Relaxed point defects in Cu2ZnSiTe4 (Pna21)

Each is one defect in a periodic cell, named by the atoms that it adds and removes. Nearby atoms may have rearranged, and its site needn't be the most stable one. Unless it was free, the lattice is the bulk crystal's, which may come from another functional.

One interstitial H atom (Cu16HSi8Te32Zn8, charge +1), loosely relaxed in r2SCAN:
65
Lattice="0 8.4153 -6.9495 0 8.4153 6.9495 14.5423 0 0" pbc="T T T"
Te 6.142 6.23 -4.407
Te 13.37 6.381 -4.405
Te 2.393 8.4 -4.385
Te 13.296 10.487 -4.434
Te 6.041 10.563 -4.425
Te 9.725 8.437 -4.307
Cu 1.153 10.528 -3.551
Cu 4.897 4.218 -3.458
Zn 12.155 4.25 -3.479
Si 1.219 6.287 -3.545
Si 8.529 6.33 -3.51
Zn 4.924 8.367 -3.542
Cu 12.148 8.423 -3.471
Cu 8.427 10.511 -3.494
Cu 4.9 12.621 -3.461
Te 1.19 6.308 -0.981
Te 8.526 6.271 -0.954
Te 1.112 10.553 -0.962
Te 8.512 14.692 -0.952
Te 1.142 2.047 -0.913
Te 8.42 2.169 -0.93
Te 4.89 4.195 -0.903
Te 4.896 8.375 -0.872
Te 12.144 8.424 -0.909
Te 8.424 10.588 -0.927
Te 4.887 12.62 -0.906
Te 1.212 14.769 -0.921
Te 12.07 4.223 -0.831
Te 12.064 12.641 -0.835
Cu 2.411 8.464 -0.548
Cu 2.389 0.007 -0.003
Zn 9.633 0.04 -0.006
Si 6.041 2.087 -0.029
Si 13.278 2.125 -0.039
Zn 2.394 4.172 -0.017
Cu 9.649 4.201 0.007
Cu 6.143 6.285 -0.026
Cu 13.355 6.308 -0.024
Zn 9.634 8.454 -0.008
Si 6.039 10.512 -0.046
Si 13.266 10.543 -0.037
Zn 2.4 12.619 0.012
Cu 9.646 12.625 0.008
Cu 6.129 14.724 -0.022
Cu 13.353 14.721 -0.021
H 2.424 8.175 1.127
Te 6.148 6.222 2.54
Te 13.37 6.381 2.545
Te 13.289 10.488 2.521
Te 6.04 10.582 2.513
Te 2.484 4.188 2.634
Te 9.655 4.206 2.565
Te 9.725 8.436 2.639
Te 2.477 12.619 2.645
Te 9.658 12.627 2.567
Te 2.411 8.422 2.884
Si 8.537 6.326 3.443
Zn 12.151 4.235 3.462
Si 1.18 6.194 3.484
Zn 5.083 8.377 3.508
Cu 12.145 8.421 3.483
Cu 8.427 10.513 3.45
Cu 1.116 10.6 3.463
Te 12.141 8.424 6.042
Te 4.827 8.392 6.134

One interstitial H atom (Cu16HSi8Te32Zn8, charge -1), loosely relaxed in r2SCAN:
65
Lattice="0 8.4153 -6.9495 0 8.4153 6.9495 14.5423 0 0" pbc="T T T"
H 7.16 8.682 -6.114
Te 6.105 6.264 -4.408
Te 13.394 6.403 -4.404
Te 2.413 8.44 -4.372
Te 13.311 10.509 -4.441
Te 9.721 8.476 -4.332
Te 5.984 10.643 -4.302
Zn 12.165 4.271 -3.494
Si 1.25 6.332 -3.513
Si 8.502 6.372 -3.532
Cu 12.139 8.444 -3.491
Cu 8.398 10.526 -3.474
Cu 1.167 10.564 -3.522
Cu 4.871 4.27 -3.355
Zn 4.942 8.417 -3.435
Te 8.521 2.227 -0.985
Te 8.498 6.298 -0.97
Te 1.247 6.35 -0.961
Te 1.239 14.762 -0.955
Te 1.174 2.08 -0.929
Te 12.15 8.445 -0.921
Te 1.15 10.464 -0.94
Te 8.423 10.595 -0.902
Te 4.871 12.562 -0.897
Te 8.492 14.736 -0.949
Te 4.998 4.004 -0.832
Te 12.107 4.25 -0.841
Te 4.81 8.341 -0.797
Te 12.078 12.65 -0.849
Zn 9.702 0.099 -0.064
Si 13.33 2.144 -0.055
Zn 2.541 4.21 -0.096
Cu 6.072 6.204 -0.081
Si 13.302 10.556 -0.051
Cu 6.062 14.674 -0.051
Cu 2.353 0.017 0.01
Cu 9.694 4.267 0.02
Cu 13.402 6.341 -0.048
Cu 2.372 8.424 0.003
Zn 9.639 8.456 -0.017
Si 6.018 10.454 -0.029
Zn 2.374 12.589 0.001
Cu 9.647 12.662 -0.016
Cu 13.401 14.708 -0.026
Si 6.429 1.45 0.256
Te 6.13 6.281 2.514
Te 13.385 6.398 2.532
Te 13.308 10.513 2.51
Te 6.006 10.617 2.525
Te 9.661 12.674 2.547
Te 2.442 4.242 2.603
Te 9.641 4.239 2.58
Te 2.379 8.432 2.57
Te 9.731 8.451 2.633
Te 2.469 12.649 2.648
Zn 12.158 4.266 3.444
Si 1.233 6.314 3.431
Si 8.5 6.362 3.444
Zn 4.915 8.416 3.435
Cu 8.416 10.54 3.392
Cu 1.159 10.561 3.44
Cu 4.833 4.316 3.492
Cu 12.16 8.439 3.468
Te 12.213 8.422 6.032
Te 4.748 8.307 6.06

One interstitial H atom (Cu16HSi8Te32Zn8, atomic moments summing to 0.7 μB), relaxed in r2SCAN:
65
Lattice="0 8.4153 -6.9495 0 8.4153 6.9495 14.5423 0 0" pbc="T T T"
Te 6.126 6.253 -4.384
Te 13.4 6.393 -4.431
Te 2.43 8.469 -4.422
Te 13.312 10.469 -4.443
Te 6.067 10.587 -4.441
Te 9.755 8.447 -4.289
Si 1.274 6.342 -3.613
Si 8.52 6.35 -3.509
Zn 4.939 8.419 -3.497
Cu 8.451 10.533 -3.495
Cu 1.167 10.56 -3.521
Cu 4.895 4.233 -3.38
Cu 12.179 8.406 -3.411
Te 1.376 6.538 -1.092
Te 1.125 2.026 -0.973
Te 8.482 6.269 -0.955
Te 8.512 14.69 -0.952
Te 8.416 2.182 -0.929
Te 12.053 4.147 -0.884
Te 1.159 10.506 -0.945
Te 8.464 10.582 -0.921
Te 4.908 12.633 -0.903
Te 1.253 14.804 -0.932
Te 4.73 4.187 -0.83
Te 12.23 8.317 -0.848
Te 4.865 8.43 -0.836
Te 12.093 12.599 -0.845
Si 13.276 2.049 -0.068
Si 6.012 2.147 -0.058
Cu 6.07 6.269 -0.054
Si 13.306 10.497 -0.054
Cu 13.39 14.689 -0.051
Cu 2.432 0.044 -0.03
Zn 9.613 0.046 0.001
Cu 9.643 4.218 0.007
Zn 9.686 8.417 -0.04
Cu 2.473 8.561 0.036
Si 6.071 10.525 -0.03
Zn 2.398 12.623 -0.019
Cu 9.674 12.632 0.004
Cu 6.126 14.748 -0.012
Cu 13.748 5.82 0.139
Zn 1.783 4.269 0.153
H 0.072 4.574 0.673
Te 6.14 6.27 2.533
Te 13.32 10.488 2.504
Te 6.042 10.608 2.529
Te 9.675 4.236 2.571
Te 13.394 6.412 2.621
Te 2.418 8.429 2.587
Te 9.717 8.457 2.625
Te 2.491 12.635 2.625
Te 9.667 12.652 2.565
Te 2.495 4.23 2.687
Si 8.523 6.352 3.437
Cu 1.171 10.557 3.409
Zn 12.187 12.667 3.413
Cu 4.933 4.23 3.487
Zn 12.186 4.23 3.456
Si 1.264 6.316 3.472
Zn 4.945 8.413 3.455
Cu 12.125 8.457 3.479
Cu 8.433 10.54 3.45
Te 12.112 8.369 6.038
Te 4.853 8.42 6.102
